Relaxed structures from a DFT study of Ru(CH2CHCHCH2)(PhEt) adsorbed on Ru(0001) precovered with 7.5 NH per nm²

They can include metastable forms and reference structures, such as a clean host or a free molecule. Learned potentials proposed many of the starting structures, and made any amorphous part.

A slab (C12H28N12Ru101), relaxed in rev-vdW-DF2 with the first 50 atoms held:
153
Lattice="13.5531 0 0 -6.7765 11.7373 0 0 0 27.5" pbc="T T F"
Ru 0 1.565 6
Ru 2.711 1.565 6
Ru 5.421 1.565 6
Ru 8.132 1.565 6
Ru 10.842 1.565 6
Ru -1.355 3.912 6
Ru 1.355 3.912 6
Ru 4.066 3.912 6
Ru 6.777 3.912 6
Ru 9.487 3.912 6
Ru -2.711 6.26 6
Ru 0 6.26 6
Ru 2.711 6.26 6
Ru 5.421 6.26 6
Ru 8.132 6.26 6
Ru -4.066 8.607 6
Ru -1.355 8.607 6
Ru 1.355 8.607 6
Ru 4.066 8.607 6
Ru 6.776 8.607 6
Ru -5.421 10.955 6
Ru -2.711 10.955 6
Ru 0 10.955 6
Ru 2.711 10.955 6
Ru 5.421 10.955 6
Ru 1.355 0.782 8.138
Ru 4.066 0.782 8.138
Ru 6.777 0.782 8.138
Ru 9.487 0.782 8.138
Ru 12.198 0.782 8.138
Ru 0 3.13 8.138
Ru 2.711 3.13 8.138
Ru 5.421 3.13 8.138
Ru 8.132 3.13 8.138
Ru 10.843 3.13 8.138
Ru -1.355 5.477 8.138
Ru 1.355 5.477 8.138
Ru 4.066 5.477 8.138
Ru 6.777 5.477 8.138
Ru 9.487 5.477 8.138
Ru -2.711 7.825 8.138
Ru 0 7.825 8.138
Ru 2.711 7.825 8.138
Ru 5.421 7.825 8.138
Ru 8.132 7.825 8.138
Ru -4.066 10.172 8.138
Ru -1.355 10.172 8.138
Ru 1.355 10.172 8.138
Ru 4.066 10.172 8.138
Ru 6.777 10.172 8.138
Ru 8.143 1.541 10.241
Ru 10.85 1.545 10.248
Ru -1.345 3.913 10.249
Ru 1.352 3.89 10.22
Ru -2.694 6.287 10.238
Ru 5.408 6.272 10.218
Ru -1.373 8.619 10.229
Ru 6.779 8.606 10.242
Ru 5.44 1.549 10.274
Ru 0.004 1.564 10.291
Ru 2.714 1.571 10.292
Ru 4.062 3.918 10.251
Ru 6.771 3.904 10.299
Ru 9.481 3.912 10.281
Ru -0.025 6.238 10.316
Ru 2.72 6.249 10.271
Ru 8.13 6.265 10.281
Ru -4.048 8.605 10.298
Ru 1.356 8.607 10.255
Ru 4.087 8.62 10.265
Ru 5.427 10.949 10.273
Ru -5.421 10.952 10.274
Ru -2.694 10.952 10.295
Ru 0.007 10.953 10.268
Ru 2.726 10.959 10.252
Ru 10.887 3.079 12.332
Ru 2.653 7.819 12.346
Ru 12.181 0.727 12.371
Ru 1.369 0.774 12.431
Ru 4.053 0.77 12.407
Ru 9.556 0.801 12.364
Ru 5.399 3.123 12.442
Ru 2.689 3.154 12.426
Ru 4.096 5.498 12.435
Ru 5.395 7.814 12.412
Ru 8.142 7.864 12.372
Ru -4.08 10.181 12.397
Ru 1.426 10.168 12.358
Ru 4.035 10.182 12.394
Ru 6.755 10.212 12.413
Ru 6.812 0.786 12.528
Ru -0.019 3.116 12.451
Ru 8.164 3.209 12.457
Ru -1.412 5.441 12.485
Ru 6.827 5.447 12.49
Ru 9.409 5.472 12.461
Ru 1.363 5.565 12.471
Ru -2.741 7.816 12.457
Ru 0.072 7.786 12.469
Ru -1.343 10.152 12.452
N 6.773 8.636 13.614
N 5.405 1.571 13.681
N 8.28 1.622 13.657
N -1.422 3.804 13.696
N 1.331 3.939 13.652
N 4.049 3.927 13.667
N -2.797 6.259 13.694
N 5.418 6.287 13.685
N -1.357 8.579 13.663
N 0.1 10.874 13.663
N 8.134 4.697 13.804
N 1.425 7.092 13.788
C 2.562 0.146 14.386
H 3.506 0.707 14.475
H 6.7 8.553 14.634
C 1.376 0.899 14.659
H 5.417 1.606 14.712
H 8.251 1.65 14.685
H -1.402 3.816 14.724
H 4.045 3.938 14.695
H 1.327 3.988 14.68
H -2.805 6.246 14.722
H 5.411 6.283 14.714
H -1.325 8.544 14.69
C -4.133 10.477 14.721
H 0.075 10.873 14.691
Ru 5.42 10.879 14.67
H 1.529 1.965 14.825
H 8.158 4.697 14.83
H 1.405 7.091 14.815
H -3.132 10.036 14.781
H 2.642 10.138 14.878
H 3.508 8.526 14.95
H 9.882 0.456 15.061
H 8.845 7.864 15.242
C 3.544 9.594 15.174
C 0.316 0.297 15.466
C 10.85 0.581 15.549
H 11.179 1.621 15.624
C -5.122 9.917 15.562
C 7.301 10.683 15.953
C -4.846 8.538 16.114
H -0.143 1.016 16.155
C 4.274 10.01 16.318
H 6.679 7.863 16.598
H -3.859 8.56 16.616
C 4.486 11.396 16.557
H 6.834 10.379 16.892
H 4.764 9.281 16.973
C 7.674 7.94 17.066
H 7.975 6.925 17.364
H 5.122 11.702 17.392
H 7.56 8.536 17.983

A slab (C12H28N12Ru101), relaxed in rev-vdW-DF2 with the first 50 atoms held:
153
Lattice="13.5531 0 0 -6.7765 11.7373 0 0 0 27.5" pbc="T T F"
Ru 0 1.565 6
Ru 2.711 1.565 6
Ru 5.421 1.565 6
Ru 8.132 1.565 6
Ru 10.842 1.565 6
Ru -1.355 3.912 6
Ru 1.355 3.912 6
Ru 4.066 3.912 6
Ru 6.777 3.912 6
Ru 9.487 3.912 6
Ru -2.711 6.26 6
Ru 0 6.26 6
Ru 2.711 6.26 6
Ru 5.421 6.26 6
Ru 8.132 6.26 6
Ru -4.066 8.607 6
Ru -1.355 8.607 6
Ru 1.355 8.607 6
Ru 4.066 8.607 6
Ru 6.776 8.607 6
Ru -5.421 10.955 6
Ru -2.711 10.955 6
Ru 0 10.955 6
Ru 2.711 10.955 6
Ru 5.421 10.955 6
Ru 1.355 0.782 8.138
Ru 4.066 0.782 8.138
Ru 6.777 0.782 8.138
Ru 9.487 0.782 8.138
Ru 12.198 0.782 8.138
Ru 0 3.13 8.138
Ru 2.711 3.13 8.138
Ru 5.421 3.13 8.138
Ru 8.132 3.13 8.138
Ru 10.843 3.13 8.138
Ru -1.355 5.477 8.138
Ru 1.355 5.477 8.138
Ru 4.066 5.477 8.138
Ru 6.777 5.477 8.138
Ru 9.487 5.477 8.138
Ru -2.711 7.825 8.138
Ru 0 7.825 8.138
Ru 2.711 7.825 8.138
Ru 5.421 7.825 8.138
Ru 8.132 7.825 8.138
Ru -4.066 10.172 8.138
Ru -1.355 10.172 8.138
Ru 1.355 10.172 8.138
Ru 4.066 10.172 8.138
Ru 6.777 10.172 8.138
Ru 0.016 1.579 10.215
Ru 8.129 1.587 10.232
Ru 6.803 3.922 10.222
Ru 5.434 6.256 10.249
Ru -2.706 10.933 10.216
Ru -5.413 10.952 10.242
Ru 2.704 1.552 10.269
Ru 5.444 1.552 10.305
Ru 10.854 1.57 10.278
Ru -1.352 3.907 10.276
Ru 1.343 3.924 10.266
Ru 4.071 3.923 10.273
Ru 9.487 3.9 10.3
Ru 8.124 6.245 10.259
Ru -2.724 6.269 10.264
Ru 0.009 6.256 10.257
Ru 2.706 6.259 10.271
Ru -4.058 8.616 10.269
Ru -1.357 8.615 10.294
Ru 1.367 8.585 10.268
Ru 4.074 8.581 10.262
Ru 6.773 8.581 10.265
Ru 2.714 10.949 10.305
Ru 5.424 10.95 10.281
Ru -0.003 10.958 10.252
Ru -1.343 5.476 12.329
Ru 6.825 10.125 12.339
Ru 1.339 0.758 12.418
Ru 6.834 0.778 12.444
Ru 12.149 0.757 12.443
Ru 2.771 3.103 12.357
Ru 8.167 3.12 12.436
Ru 0.008 3.154 12.409
Ru 10.872 3.203 12.382
Ru 4.04 5.467 12.439
Ru 6.774 5.464 12.432
Ru 9.504 5.455 12.419
Ru -0.023 7.808 12.374
Ru 8.182 7.802 12.354
Ru -4.072 10.186 12.432
Ru -1.365 10.188 12.44
Ru 9.578 0.767 12.467
Ru 4.057 0.878 12.457
Ru 5.342 3.085 12.458
Ru 1.26 5.402 12.458
Ru -2.644 7.793 12.468
Ru 2.708 7.827 12.549
Ru 5.476 7.875 12.467
Ru 1.331 10.15 12.452
Ru 4.096 10.245 12.47
N 0.009 1.583 13.61
N 6.762 3.865 13.63
N -2.715 11.01 13.638
N 8.23 1.573 13.679
N 2.634 6.126 13.68
N 5.441 6.274 13.651
N 1.273 8.586 13.686
N 4.145 8.699 13.703
N -5.473 10.894 13.68
N -0.004 10.968 13.681
N 10.873 0.012 13.796
N 3.995 2.39 13.792
C 8.543 6.216 14.482
C 8.633 7.652 14.483
C -3.569 8.193 14.506
H 0.051 1.482 14.628
Ru -1.118 4.383 14.589
C 9.706 5.375 14.611
H 8.197 1.557 14.706
H 6.738 3.845 14.66
H 2.638 6.151 14.708
H 5.406 6.269 14.681
C -2.392 7.396 14.714
H 1.281 8.623 14.714
H 4.142 8.71 14.731
H -5.444 10.935 14.708
H 0.001 10.977 14.709
H -2.707 11.06 14.668
H 10.87 0.012 14.821
H 4.012 2.376 14.818
H 7.59 5.782 14.778
H -3.497 9.235 14.815
H 9.485 4.371 14.985
H 7.842 8.221 14.986
H -1.034 9.037 15.013
C -2.57 5.968 15.078
H -0.377 7.444 15.439
H 10.542 2.419 15.518
C -1.278 8.079 15.497
H 12.264 1.843 15.627
C 11.588 2.701 15.684
H 0.8 2.836 15.723
H 1.488 4.519 15.681
C 0.587 3.91 15.789
H -2.498 5.914 16.178
C -1.718 3.757 16.608
C -0.446 4.391 16.658
C -1.644 8.336 16.967
H -2.545 8.965 17.049
H 10.999 4.232 17.13
H -0.341 5.321 17.223
H -1.843 7.404 17.517
H -0.823 8.856 17.486

A slab (C12H28N12Ru101), relaxed in rev-vdW-DF2 with the first 50 atoms held:
153
Lattice="13.5531 0 0 -6.7765 11.7373 0 0 0 27.5" pbc="T T F"
Ru 0 1.565 6
Ru 2.711 1.565 6
Ru 5.421 1.565 6
Ru 8.132 1.565 6
Ru 10.842 1.565 6
Ru -1.355 3.912 6
Ru 1.355 3.912 6
Ru 4.066 3.912 6
Ru 6.777 3.912 6
Ru 9.487 3.912 6
Ru -2.711 6.26 6
Ru 0 6.26 6
Ru 2.711 6.26 6
Ru 5.421 6.26 6
Ru 8.132 6.26 6
Ru -4.066 8.607 6
Ru -1.355 8.607 6
Ru 1.355 8.607 6
Ru 4.066 8.607 6
Ru 6.776 8.607 6
Ru -5.421 10.955 6
Ru -2.711 10.955 6
Ru 0 10.955 6
Ru 2.711 10.955 6
Ru 5.421 10.955 6
Ru 1.355 0.782 8.138
Ru 4.066 0.782 8.138
Ru 6.777 0.782 8.138
Ru 9.487 0.782 8.138
Ru 12.198 0.782 8.138
Ru 0 3.13 8.138
Ru 2.711 3.13 8.138
Ru 5.421 3.13 8.138
Ru 8.132 3.13 8.138
Ru 10.843 3.13 8.138
Ru -1.355 5.477 8.138
Ru 1.355 5.477 8.138
Ru 4.066 5.477 8.138
Ru 6.777 5.477 8.138
Ru 9.487 5.477 8.138
Ru -2.711 7.825 8.138
Ru 0 7.825 8.138
Ru 2.711 7.825 8.138
Ru 5.421 7.825 8.138
Ru 8.132 7.825 8.138
Ru -4.066 10.172 8.138
Ru -1.355 10.172 8.138
Ru 1.355 10.172 8.138
Ru 4.066 10.172 8.138
Ru 6.777 10.172 8.138
Ru 8.134 1.542 10.234
Ru 1.353 3.887 10.239
Ru 4.071 3.925 10.249
Ru -2.691 6.277 10.23
Ru 5.414 6.277 10.229
Ru -1.368 8.62 10.218
Ru 1.355 8.604 10.247
Ru -5.416 10.969 10.25
Ru 2.723 10.963 10.228
Ru 5.439 1.548 10.266
Ru 10.862 1.544 10.266
Ru 0.001 1.56 10.264
Ru 2.714 1.577 10.285
Ru -1.341 3.909 10.259
Ru 6.773 3.91 10.306
Ru 9.476 3.913 10.277
Ru -0.015 6.242 10.303
Ru 2.726 6.252 10.278
Ru 8.126 6.279 10.295
Ru -4.058 8.6 10.303
Ru 4.09 8.6 10.268
Ru 6.766 8.591 10.297
Ru -2.697 10.944 10.293
Ru -0.006 10.959 10.26
Ru 5.426 10.955 10.28
Ru 9.525 0.809 12.345
Ru 10.871 3.098 12.334
Ru 2.646 7.821 12.347
Ru 1.398 10.181 12.329
Ru 4.02 10.162 12.33
Ru 1.442 0.747 12.379
Ru 4.022 0.763 12.393
Ru 4.094 5.494 12.428
Ru 9.422 5.452 12.449
Ru -2.692 7.81 12.407
Ru 8.146 7.908 12.416
Ru 6.746 10.133 12.355
Ru -4.126 10.209 12.413
Ru -1.349 10.153 12.45
Ru 12.113 0.664 12.497
Ru 6.797 0.791 12.547
Ru 0.001 3.139 12.524
Ru 5.399 3.108 12.459
Ru 2.726 3.162 12.451
Ru 8.161 3.2 12.461
Ru -1.391 5.439 12.457
Ru 6.841 5.464 12.478
Ru 1.372 5.559 12.483
Ru 0.084 7.794 12.454
Ru 5.403 7.952 12.486
N 0.047 1.436 13.581
N 5.44 6.346 13.627
N -1.332 8.568 13.645
N 5.338 1.534 13.698
N 8.274 1.619 13.682
N -1.454 3.86 13.701
N 1.386 3.962 13.689
N 4.087 3.95 13.693
N -2.768 6.257 13.655
N 0.087 10.874 13.665
N 8.151 4.685 13.798
N 1.413 7.09 13.789
C -4.25 9.501 14.544
H 0.091 1.401 14.604
H 5.37 6.297 14.646
Ru 5.293 10.319 14.621
H 5.341 1.58 14.725
H 8.243 1.649 14.71
H -1.426 3.884 14.729
H 4.081 3.936 14.721
H 1.407 3.957 14.718
H -2.712 6.229 14.682
C 8.564 8.253 14.741
H -1.293 8.52 14.673
H -3.165 9.476 14.662
H 0.062 10.858 14.693
H 8.227 4.625 14.82
H 1.356 7.068 14.814
H 9.145 7.329 14.765
H 2.483 10.58 14.838
C -4.897 10.732 14.779
H -4.272 11.62 14.901
H 10.245 0.626 14.975
H 2.737 8.772 15.021
C 3.116 9.775 15.214
C 11.216 0.465 15.449
C -6.21 10.756 15.416
H 11.816 1.377 15.51
H 7.151 6.165 15.548
C 7.428 8.268 15.571
C 6.841 9.503 15.954
H -6.357 11.65 16.037
C 7.062 6.985 16.278
H 4.879 7.186 16.308
C 3.945 9.98 16.336
C 4.602 11.235 16.475
H 6.364 9.506 16.936
H 7.856 6.791 17.026
C 5.707 6.914 16.982
H 4.169 9.176 17.037
H 5.324 11.379 17.285
H 5.527 5.896 17.36
H 5.659 7.593 17.846

A slab (C12H28N12Ru101), relaxed in rev-vdW-DF2 with the first 50 atoms held:
153
Lattice="13.5531 0 0 -6.7765 11.7373 0 0 0 27.5" pbc="T T F"
Ru 0 1.565 6
Ru 2.711 1.565 6
Ru 5.421 1.565 6
Ru 8.132 1.565 6
Ru 10.842 1.565 6
Ru -1.355 3.912 6
Ru 1.355 3.912 6
Ru 4.066 3.912 6
Ru 6.777 3.912 6
Ru 9.487 3.912 6
Ru -2.711 6.26 6
Ru 0 6.26 6
Ru 2.711 6.26 6
Ru 5.421 6.26 6
Ru 8.132 6.26 6
Ru -4.066 8.607 6
Ru -1.355 8.607 6
Ru 1.355 8.607 6
Ru 4.066 8.607 6
Ru 6.776 8.607 6
Ru -5.421 10.955 6
Ru -2.711 10.955 6
Ru 0 10.955 6
Ru 2.711 10.955 6
Ru 5.421 10.955 6
Ru 1.355 0.782 8.138
Ru 4.066 0.782 8.138
Ru 6.777 0.782 8.138
Ru 9.487 0.782 8.138
Ru 12.198 0.782 8.138
Ru 0 3.13 8.138
Ru 2.711 3.13 8.138
Ru 5.421 3.13 8.138
Ru 8.132 3.13 8.138
Ru 10.843 3.13 8.138
Ru -1.355 5.477 8.138
Ru 1.355 5.477 8.138
Ru 4.066 5.477 8.138
Ru 6.777 5.477 8.138
Ru 9.487 5.477 8.138
Ru -2.711 7.825 8.138
Ru 0 7.825 8.138
Ru 2.711 7.825 8.138
Ru 5.421 7.825 8.138
Ru 8.132 7.825 8.138
Ru -4.066 10.172 8.138
Ru -1.355 10.172 8.138
Ru 1.355 10.172 8.138
Ru 4.066 10.172 8.138
Ru 6.777 10.172 8.138
Ru 8.129 1.544 10.237
Ru 1.354 3.889 10.24
Ru -2.692 6.283 10.232
Ru 5.406 6.276 10.229
Ru -1.374 8.619 10.213
Ru 1.355 8.61 10.245
Ru 2.722 10.964 10.233
Ru 5.44 1.549 10.27
Ru 10.849 1.548 10.261
Ru 0.003 1.562 10.267
Ru 2.692 1.576 10.31
Ru -1.345 3.918 10.258
Ru 4.063 3.927 10.255
Ru 6.769 3.911 10.303
Ru 9.471 3.915 10.276
Ru -0.017 6.244 10.303
Ru 2.729 6.248 10.278
Ru 8.123 6.272 10.284
Ru -4.051 8.596 10.276
Ru 4.091 8.609 10.258
Ru 6.759 8.598 10.282
Ru -2.707 10.941 10.288
Ru -5.406 10.977 10.278
Ru 0.007 10.959 10.258
Ru 5.438 10.962 10.272
Ru 10.865 3.106 12.328
Ru 2.646 7.824 12.335
Ru 8.135 7.905 12.327
Ru 1.42 10.178 12.348
Ru 4.039 10.15 12.333
Ru 4.066 0.772 12.363
Ru 9.528 0.807 12.35
Ru -2.704 7.828 12.419
Ru 0.088 7.795 12.444
Ru 6.774 10.127 12.351
Ru -1.327 10.156 12.435
Ru 12.08 0.671 12.455
Ru 5.397 3.112 12.46
Ru -0.01 3.183 12.501
Ru 2.718 3.171 12.462
Ru 8.158 3.207 12.466
Ru -1.41 5.463 12.465
Ru 4.103 5.51 12.451
Ru 6.841 5.472 12.469
Ru 9.411 5.466 12.457
Ru 1.374 5.565 12.488
Ru 5.416 7.95 12.478
Ru -4.095 10.162 12.451
Ru 1.405 0.719 12.551
Ru 6.798 0.793 12.552
N -0.098 1.524 13.56
N -1.313 8.578 13.637
N 5.352 1.551 13.708
N 8.28 1.624 13.678
N -1.466 3.884 13.695
N 1.378 3.97 13.695
N 4.087 3.953 13.698
N -2.799 6.283 13.664
N 5.471 6.357 13.652
N 0.101 10.877 13.671
N 8.13 4.695 13.8
N 1.42 7.108 13.78
H -0.185 1.537 14.58
Ru 5.449 10.28 14.583
C -3.916 10.955 14.553
C 1.729 0.118 14.713
H 5.363 1.606 14.736
H 8.272 1.639 14.707
H -1.423 3.904 14.722
H 4.092 3.939 14.726
H 1.383 3.97 14.724
H -2.782 6.278 14.691
H 5.468 6.322 14.678
H -1.247 8.553 14.665
H 0.069 10.868 14.699
H -2.913 11.364 14.694
H 8.157 4.671 14.826
H 8.238 6.976 14.842
H 1.393 7.125 14.807
H -3.21 8.921 14.812
C -4.092 9.555 14.765
H 2.716 9.657 14.905
H 3.153 11.691 15.004
H 2.022 1.12 15.059
H 3.553 8.037 15.075
C 3.596 9.112 15.257
C 8.303 9.031 15.393
C 10.916 0.089 15.454
H 11.245 1.133 15.471
C -6.219 11.308 15.454
C 8.302 7.573 15.774
C 7.31 9.93 15.844
H 0.122 0.28 16.166
H 9.294 7.326 16.202
H 6.211 7.341 16.319
C 4.339 9.572 16.37
C 4.591 10.963 16.491
C 7.207 7.115 16.729
H 6.79 9.641 16.757
H 7.27 6.029 16.898
H 4.81 8.879 17.072
H 5.255 11.315 17.286
H 7.281 7.607 17.712

A slab (C12H28N12Ru101), relaxed in rev-vdW-DF2 with the first 50 atoms held:
153
Lattice="13.5531 0 0 -6.7765 11.7373 0 0 0 27.5" pbc="T T F"
Ru 0 1.565 6
Ru 2.711 1.565 6
Ru 5.421 1.565 6
Ru 8.132 1.565 6
Ru 10.842 1.565 6
Ru -1.355 3.912 6
Ru 1.355 3.912 6
Ru 4.066 3.912 6
Ru 6.777 3.912 6
Ru 9.487 3.912 6
Ru -2.711 6.26 6
Ru 0 6.26 6
Ru 2.711 6.26 6
Ru 5.421 6.26 6
Ru 8.132 6.26 6
Ru -4.066 8.607 6
Ru -1.355 8.607 6
Ru 1.355 8.607 6
Ru 4.066 8.607 6
Ru 6.776 8.607 6
Ru -5.421 10.955 6
Ru -2.711 10.955 6
Ru 0 10.955 6
Ru 2.711 10.955 6
Ru 5.421 10.955 6
Ru 1.355 0.782 8.138
Ru 4.066 0.782 8.138
Ru 6.777 0.782 8.138
Ru 9.487 0.782 8.138
Ru 12.198 0.782 8.138
Ru 0 3.13 8.138
Ru 2.711 3.13 8.138
Ru 5.421 3.13 8.138
Ru 8.132 3.13 8.138
Ru 10.843 3.13 8.138
Ru -1.355 5.477 8.138
Ru 1.355 5.477 8.138
Ru 4.066 5.477 8.138
Ru 6.777 5.477 8.138
Ru 9.487 5.477 8.138
Ru -2.711 7.825 8.138
Ru 0 7.825 8.138
Ru 2.711 7.825 8.138
Ru 5.421 7.825 8.138
Ru 8.132 7.825 8.138
Ru -4.066 10.172 8.138
Ru -1.355 10.172 8.138
Ru 1.355 10.172 8.138
Ru 4.066 10.172 8.138
Ru 6.777 10.172 8.138
Ru -0.012 1.576 10.221
Ru 4.076 3.899 10.245
Ru 6.757 3.903 10.226
Ru 0.003 6.243 10.224
Ru 2.696 6.264 10.245
Ru -4.045 8.603 10.217
Ru 4.047 8.622 10.239
Ru 2.738 10.948 10.229
Ru -2.718 10.954 10.246
Ru 2.708 1.564 10.266
Ru 5.429 1.587 10.258
Ru 8.138 1.556 10.297
Ru 10.843 1.551 10.267
Ru -1.341 3.931 10.28
Ru 1.353 3.902 10.259
Ru 9.463 3.904 10.254
Ru -2.689 6.268 10.253
Ru 5.43 6.259 10.292
Ru 8.126 6.257 10.286
Ru -1.371 8.589 10.302
Ru 1.364 8.613 10.298
Ru 6.782 8.602 10.282
Ru 5.398 10.943 10.281
Ru -5.413 10.954 10.291
Ru 0.01 10.959 10.271
Ru 6.665 0.798 12.337
Ru 10.783 3.106 12.346
Ru 9.551 5.477 12.345
Ru 6.726 10.196 12.336
Ru 4.068 0.711 12.39
Ru 12.261 0.781 12.372
Ru 0.023 3.109 12.38
Ru 2.711 3.176 12.366
Ru 1.351 5.492 12.361
Ru 4.001 5.477 12.362
Ru 2.777 7.778 12.377
Ru -4.056 10.237 12.448
Ru -1.263 10.173 12.387
Ru 1.392 0.773 12.495
Ru 9.509 0.853 12.466
Ru 5.412 3.113 12.474
Ru 8.196 3.104 12.469
Ru -1.345 5.473 12.478
Ru 6.8 5.549 12.467
Ru -2.753 7.834 12.48
Ru 5.481 7.789 12.475
Ru 8.072 7.822 12.467
Ru 0.029 7.895 12.485
Ru 1.287 10.172 12.467
Ru 4.09 10.206 12.494
N -0.019 1.586 13.701
N 6.82 3.925 13.658
N 3.993 3.956 13.655
N -2.752 6.205 13.705
N 0.088 6.255 13.676
N 4.08 8.56 13.678
N -4.124 8.679 13.681
N 2.673 11.005 13.669
N 2.763 0.025 13.767
N 9.556 2.396 13.787
N 6.796 7.055 13.804
N -0.033 9.429 13.799
H -0.057 1.589 14.726
H 4.001 3.986 14.694
H 6.786 3.983 14.682
H -2.751 6.233 14.732
H 0.087 6.259 14.703
H 4.063 8.546 14.704
H -4.145 8.686 14.708
H 2.662 10.99 14.696
H 9.554 2.397 14.813
H 6.789 7.072 14.829
H -0.015 9.43 14.823
H -4.009 11.716 14.792
H 4.456 1.745 15.105
H 3.158 5.903 15.478
H 5.194 5.777 15.592
H 2.072 2.151 15.723
H 6.824 2.236 15.751
H -0.465 11.555 15.83
C 4.185 1.924 16.151
H 7.996 0.109 16.319
H 1.689 5.338 16.406
C 2.771 5.506 16.424
C 2.831 2.131 16.511
C 6.946 0.268 16.609
C 5.463 5.361 16.57
C 6.643 1.768 16.732
H 6.527 5.117 16.672
C 5.214 2.009 17.142
Ru 3.993 3.89 17.209
H 7.325 2.241 17.458
H -0.01 11.479 17.559
C 3.36 5.879 17.677
C 4.784 5.802 17.755
C 2.479 2.404 17.862
H 1.441 2.608 18.127
C 4.859 2.253 18.496
H 2.771 6.082 18.576
H 5.294 5.956 18.709
C 3.501 2.49 18.85
H 5.644 2.328 19.252
H 3.241 2.729 19.882
